Relaxed structures from a DFT study of Zn on Ru's site in Ru (P63/mmc)

They can include metastable forms and reference structures, such as a clean host or a free molecule. Learned potentials proposed many of the starting structures, and made any amorphous part.

A periodic cell (Ru215Zn), relaxed in r2SCAN:
216
Lattice="12.1703 -7.0265 0 0 -14.0531 0 0 0 -17.0541" pbc="T T T"
Ru 8.113 -17.175 -15.988
Ru 10.805 -17.163 -15.988
Ru 4.056 -14.833 -15.988
Ru 6.762 -14.833 -15.988
Ru 9.475 -14.848 -15.988
Zn 0 -12.492 -15.988
Ru 2.722 -12.487 -15.988
Ru 5.392 -12.493 -15.988
Ru 8.114 -12.492 -15.988
Ru 10.817 -12.492 -15.988
Ru 6.762 -10.15 -15.988
Ru 1.365 -10.136 -15.988
Ru 4.058 -10.149 -15.988
Ru 9.473 -10.134 -15.988
Ru 0 -7.809 -15.988
Ru 2.695 -7.821 -15.988
Ru 5.409 -7.806 -15.988
Ru 8.115 -7.807 -15.988
Ru 10.813 -7.825 -15.988
Ru 1.353 -5.465 -15.988
Ru 4.057 -5.465 -15.988
Ru 6.778 -5.466 -15.988
Ru 9.448 -5.461 -15.988
Ru 0 -3.124 -15.988
Ru 2.697 -3.108 -15.988
Ru 5.408 -3.124 -15.988
Ru 1.357 -0.798 -15.988
Ru 9.468 -17.958 -13.858
Ru 5.41 -15.615 -13.857
Ru 8.114 -15.615 -13.855
Ru 10.818 -15.613 -13.854
Ru 4.058 -13.273 -13.854
Ru 6.761 -13.271 -13.859
Ru 9.465 -13.273 -13.859
Ru 2.702 -10.931 -13.858
Ru 5.409 -10.93 -13.855
Ru 8.115 -10.931 -13.859
Ru 10.818 -10.93 -13.855
Ru 1.352 -8.586 -13.854
Ru 4.057 -8.588 -13.855
Ru 6.761 -8.588 -13.857
Ru 9.464 -8.589 -13.854
Ru 0 -6.245 -13.857
Ru 2.706 -6.247 -13.859
Ru 5.409 -6.244 -13.859
Ru 8.112 -6.247 -13.854
Ru 1.352 -3.903 -13.855
Ru 4.055 -3.904 -13.859
Ru 6.762 -3.904 -13.855
Ru 0 -1.559 -13.858
Ru 2.706 -1.562 -13.854
Ru 1.352 -13.272 -13.823
Ru 0 -10.931 -13.823
Ru 10.819 -6.245 -13.823
Ru 8.115 -17.177 -11.727
Ru 10.816 -17.172 -11.719
Ru 4.057 -14.834 -11.726
Ru 6.761 -14.834 -11.725
Ru 9.466 -14.833 -11.724
Ru 0 -12.492 -11.73
Ru 2.709 -12.492 -11.719
Ru 5.41 -12.492 -11.724
Ru 8.114 -12.492 -11.726
Ru 10.818 -12.492 -11.725
Ru 4.055 -10.15 -11.727
Ru 9.465 -10.15 -11.724
Ru 1.354 -10.146 -11.719
Ru 6.762 -10.149 -11.725
Ru 0 -7.807 -11.726
Ru 2.705 -7.806 -11.724
Ru 5.409 -7.807 -11.725
Ru 8.113 -7.808 -11.726
Ru 10.816 -7.811 -11.719
Ru 1.352 -5.465 -11.725
Ru 4.057 -5.465 -11.726
Ru 6.76 -5.465 -11.724
Ru 9.461 -5.465 -11.719
Ru 0 -3.121 -11.727
Ru 2.705 -3.124 -11.724
Ru 5.409 -3.123 -11.725
Ru 1.355 -0.785 -11.719
Ru 9.467 -17.957 -9.599
Ru 5.409 -15.615 -9.592
Ru 8.114 -15.615 -9.593
Ru 10.817 -15.613 -9.591
Ru 1.353 -13.273 -9.594
Ru 4.058 -13.272 -9.591
Ru 6.762 -13.274 -9.592
Ru 9.467 -13.271 -9.592
Ru 0 -10.93 -9.594
Ru 2.704 -10.931 -9.599
Ru 5.408 -10.93 -9.593
Ru 8.112 -10.93 -9.592
Ru 10.818 -10.93 -9.593
Ru 1.354 -8.587 -9.591
Ru 4.056 -8.588 -9.593
Ru 6.761 -8.588 -9.592
Ru 9.466 -8.59 -9.591
Ru 0 -6.245 -9.592
Ru 2.704 -6.245 -9.592
Ru 5.409 -6.247 -9.592
Ru 8.112 -6.245 -9.591
Ru 10.818 -6.246 -9.594
Ru 1.352 -3.903 -9.593
Ru 4.058 -3.903 -9.592
Ru 6.762 -3.904 -9.593
Ru 0 -1.561 -9.599
Ru 2.705 -1.563 -9.591
Ru 8.116 -17.177 -7.461
Ru 10.818 -17.177 -7.461
Ru 4.058 -14.834 -7.461
Ru 6.762 -14.835 -7.461
Ru 9.466 -14.834 -7.461
Ru 0 -12.492 -7.461
Ru 2.704 -12.492 -7.461
Ru 5.409 -12.492 -7.461
Ru 8.114 -12.492 -7.461
Ru 10.819 -12.491 -7.461
Ru 4.055 -10.151 -7.461
Ru 1.352 -10.15 -7.461
Ru 6.76 -10.149 -7.461
Ru 9.466 -10.149 -7.461
Ru 0 -7.806 -7.461
Ru 2.705 -7.807 -7.461
Ru 5.409 -7.808 -7.461
Ru 8.113 -7.808 -7.461
Ru 10.818 -7.807 -7.461
Ru 1.352 -5.464 -7.461
Ru 4.057 -5.465 -7.461
Ru 6.761 -5.465 -7.461
Ru 9.466 -5.465 -7.461
Ru 0 -3.12 -7.461
Ru 2.704 -3.123 -7.461
Ru 5.41 -3.123 -7.461
Ru 1.352 -0.78 -7.461
Ru 9.467 -17.957 -5.323
Ru 5.409 -15.615 -5.33
Ru 8.114 -15.615 -5.329
Ru 10.817 -15.613 -5.331
Ru 1.353 -13.273 -5.328
Ru 4.058 -13.272 -5.331
Ru 6.762 -13.274 -5.33
Ru 9.467 -13.271 -5.33
Ru 0 -10.93 -5.328
Ru 2.704 -10.931 -5.323
Ru 5.408 -10.93 -5.329
Ru 8.112 -10.93 -5.33
Ru 10.818 -10.93 -5.329
Ru 1.354 -8.587 -5.331
Ru 4.056 -8.588 -5.329
Ru 6.761 -8.588 -5.33
Ru 9.466 -8.59 -5.331
Ru 0 -6.245 -5.33
Ru 2.704 -6.245 -5.33
Ru 5.409 -6.247 -5.33
Ru 8.112 -6.245 -5.331
Ru 10.818 -6.246 -5.328
Ru 1.352 -3.903 -5.329
Ru 4.058 -3.903 -5.33
Ru 6.762 -3.904 -5.329
Ru 0 -1.561 -5.323
Ru 2.705 -1.563 -5.331
Ru 8.115 -17.177 -3.195
Ru 10.816 -17.172 -3.203
Ru 4.057 -14.834 -3.197
Ru 6.761 -14.834 -3.198
Ru 9.466 -14.833 -3.198
Ru 0 -12.492 -3.192
Ru 2.709 -12.492 -3.203
Ru 5.41 -12.492 -3.198
Ru 8.114 -12.492 -3.197
Ru 10.818 -12.492 -3.198
Ru 4.055 -10.15 -3.195
Ru 9.465 -10.15 -3.198
Ru 1.354 -10.146 -3.203
Ru 6.762 -10.149 -3.198
Ru 0 -7.807 -3.197
Ru 2.705 -7.806 -3.198
Ru 5.409 -7.807 -3.198
Ru 8.113 -7.808 -3.197
Ru 10.816 -7.811 -3.203
Ru 1.352 -5.465 -3.198
Ru 4.057 -5.465 -3.197
Ru 6.76 -5.465 -3.198
Ru 9.461 -5.465 -3.203
Ru 0 -3.121 -3.195
Ru 2.705 -3.124 -3.198
Ru 5.409 -3.123 -3.198
Ru 1.355 -0.785 -3.203
Ru 9.468 -17.958 -1.064
Ru 5.41 -15.615 -1.066
Ru 8.114 -15.615 -1.068
Ru 10.818 -15.613 -1.069
Ru 1.352 -13.272 -1.099
Ru 4.058 -13.273 -1.069
Ru 6.761 -13.271 -1.064
Ru 9.465 -13.273 -1.064
Ru 0 -10.931 -1.099
Ru 2.702 -10.931 -1.064
Ru 5.409 -10.93 -1.068
Ru 8.115 -10.931 -1.064
Ru 10.818 -10.93 -1.068
Ru 1.352 -8.586 -1.069
Ru 4.057 -8.588 -1.068
Ru 6.761 -8.588 -1.066
Ru 9.464 -8.589 -1.069
Ru 0 -6.245 -1.066
Ru 2.706 -6.247 -1.064
Ru 5.409 -6.244 -1.064
Ru 8.112 -6.247 -1.069
Ru 10.819 -6.245 -1.099
Ru 1.352 -3.903 -1.068
Ru 4.055 -3.904 -1.064
Ru 6.762 -3.904 -1.068
Ru 0 -1.559 -1.064
Ru 2.706 -1.562 -1.069
